Relaxed structures: Cmcm YSi(010) on Pmmn Ag3Sn(021)

7 cells of YSi(010) on 2 of Ag3Sn(021), with [201] along [100]; the film is strained by +3.6% and −4.2% in the plane and +0.1% along its normal. The learned potential PET-MAD placed the film on the substrate, for up to three pairs of terminations. DFT then relaxed up to 6 Å on each side of the interface, with the rest of the substrate held and the rest of the film rigid, and the same atoms of each slab alone.

The slab of Pmmn Ag3Sn(021) alone (60 Ag and 20 Sn atoms), relaxed in r2SCAN+rVV10:
80
Lattice="9.527 0 0 0 11.9572 0 0 0 25.6" pbc="T T F"
Sn 0.001 5.135 7.069
Sn 4.765 5.135 7.069
Ag 0.002 2.201 7.364
Ag 4.766 2.201 7.364
Ag 0.003 8.101 7.398
Ag 4.766 8.101 7.398
Ag 0.001 11.136 7.367
Ag 4.764 11.136 7.367
Sn 2.385 9.604 7.818
Sn 7.148 9.604 7.818
Ag 2.384 0.707 7.994
Ag 7.148 0.707 7.994
Ag 2.386 3.67 8.006
Ag 7.149 3.67 8.006
Ag 2.385 6.606 7.979
Ag 7.149 6.606 7.979
Sn 0.001 0.705 9.808
Sn 4.765 0.705 9.808
Ag 0.002 3.708 9.822
Ag 4.765 3.708 9.822
Ag 0.001 6.616 9.781
Ag 4.765 6.616 9.781
Ag 0.001 9.618 9.86
Ag 4.764 9.618 9.86
Ag 2.381 2.184 10.631
Ag 7.145 2.184 10.631
Sn 2.382 5.155 10.629
Sn 7.146 5.155 10.629
Ag 2.381 8.181 10.568
Ag 7.145 8.181 10.568
Ag 2.382 11.073 10.585
Ag 7.145 11.073 10.585
Ag 0 2.203 12.35
Ag 4.764 2.203 12.35
Ag 0 5.147 12.376
Ag 4.764 5.147 12.376
Sn 0 8.159 12.363
Sn 4.764 8.159 12.363
Ag 0 11.126 12.377
Ag 4.764 11.126 12.377
Sn 2.382 0.68 13.238
Sn 7.145 0.68 13.238
Ag 2.382 3.692 13.225
Ag 7.145 3.692 13.225
Ag 2.382 9.67 13.224
Ag 7.145 9.67 13.224
Ag 2.382 6.636 13.251
Ag 7.145 6.636 13.251
Ag 4.762 0.644 15.049
Ag 9.526 0.644 15.049
Sn -0.001 3.66 14.979
Sn 4.763 3.66 14.979
Ag -0.001 6.672 14.967
Ag 4.763 6.672 14.967
Ag 4.762 9.732 15.035
Ag 9.526 9.732 15.035
Ag 2.381 5.142 15.759
Ag 7.144 5.142 15.759
Sn 2.381 8.147 15.817
Sn 7.144 8.147 15.817
Ag 2.38 11.183 15.753
Ag 7.144 11.183 15.753
Ag 2.38 2.212 15.856
Ag 7.144 2.212 15.856
Ag 4.761 5.172 17.545
Ag 9.525 5.172 17.545
Ag 4.762 8.162 17.596
Ag 9.525 8.162 17.596
Ag 4.762 2.194 17.657
Ag 9.525 2.194 17.657
Sn 4.762 11.189 17.778
Sn 9.525 11.189 17.778
Ag 2.38 0.722 18.241
Ag 7.144 0.722 18.241
Ag 2.38 6.639 18.231
Ag 7.143 6.639 18.231
Ag 2.38 9.648 18.245
Ag 7.144 9.648 18.245
Sn 2.38 3.723 18.477
Sn 7.143 3.723 18.477

The strained slab of Cmcm YSi(010) alone (42 Si and 42 Y atoms), relaxed in r2SCAN+rVV10:
84
Lattice="9.527 0 0 0 11.9572 0 0 0 26.88" pbc="T T F"
Y 1.915 1.012 6.787
Y 7.359 2.72 6.787
Y 3.276 4.428 6.787
Y 8.72 6.136 6.787
Y 4.637 7.844 6.787
Y 0.554 9.553 6.787
Y 5.998 11.261 6.787
Si 8.72 0.157 7.355
Si 4.637 1.866 7.355
Si 0.554 3.574 7.355
Si 5.998 5.282 7.355
Si 1.915 6.99 7.355
Si 7.359 8.698 7.354
Si 3.276 10.407 7.355
Si 3.957 0.157 8.973
Si 9.401 1.865 8.973
Si 5.318 3.574 8.973
Si 1.235 5.282 8.973
Si 6.679 6.99 8.973
Si 2.596 8.698 8.973
Si 8.04 10.406 8.973
Y 6.679 1.011 9.646
Y 2.596 2.72 9.646
Y 8.04 4.428 9.646
Y 3.958 6.136 9.646
Y 9.401 7.844 9.646
Y 5.319 9.552 9.646
Y 1.235 11.261 9.646
Y 3.958 0.157 11.959
Y 9.402 1.865 11.959
Y 5.319 3.574 11.959
Y 1.236 5.282 11.959
Y 6.68 6.99 11.959
Y 2.597 8.698 11.959
Y 8.041 10.406 11.959
Si 6.68 1.01 12.635
Si 2.597 2.718 12.635
Si 8.041 4.426 12.635
Si 3.958 6.135 12.635
Si 9.402 7.843 12.635
Si 5.319 9.551 12.635
Si 1.236 11.259 12.635
Si 1.917 1.01 14.244
Si 7.361 2.718 14.244
Si 3.278 4.426 14.244
Si 8.722 6.134 14.244
Si 4.639 7.843 14.244
Si 0.556 9.551 14.244
Si 6 11.259 14.244
Y 8.722 0.157 14.922
Y 4.639 1.865 14.922
Y 0.556 3.573 14.922
Y 6 5.281 14.922
Y 1.917 6.989 14.922
Y 7.361 8.697 14.922
Y 3.278 10.406 14.922
Y 1.916 1.009 17.215
Y 7.36 2.717 17.215
Y 3.277 4.426 17.215
Y 8.721 6.134 17.215
Y 4.638 7.842 17.215
Y 0.555 9.55 17.215
Y 5.999 11.258 17.215
Si 8.72 0.156 17.913
Si 4.637 1.864 17.913
Si 0.554 3.573 17.913
Si 5.998 5.281 17.913
Si 1.915 6.989 17.913
Si 7.359 8.697 17.913
Si 3.276 10.405 17.913
Si 3.955 0.156 19.506
Si 9.399 1.864 19.506
Si 5.316 3.572 19.506
Si 1.233 5.28 19.506
Si 6.677 6.989 19.506
Si 2.594 8.697 19.506
Si 8.038 10.405 19.506
Y 6.677 1.01 20.101
Y 2.594 2.719 20.101
Y 8.038 4.427 20.101
Y 3.955 6.135 20.101
Y 9.399 7.843 20.101
Y 5.316 9.551 20.101
Y 1.233 11.259 20.101
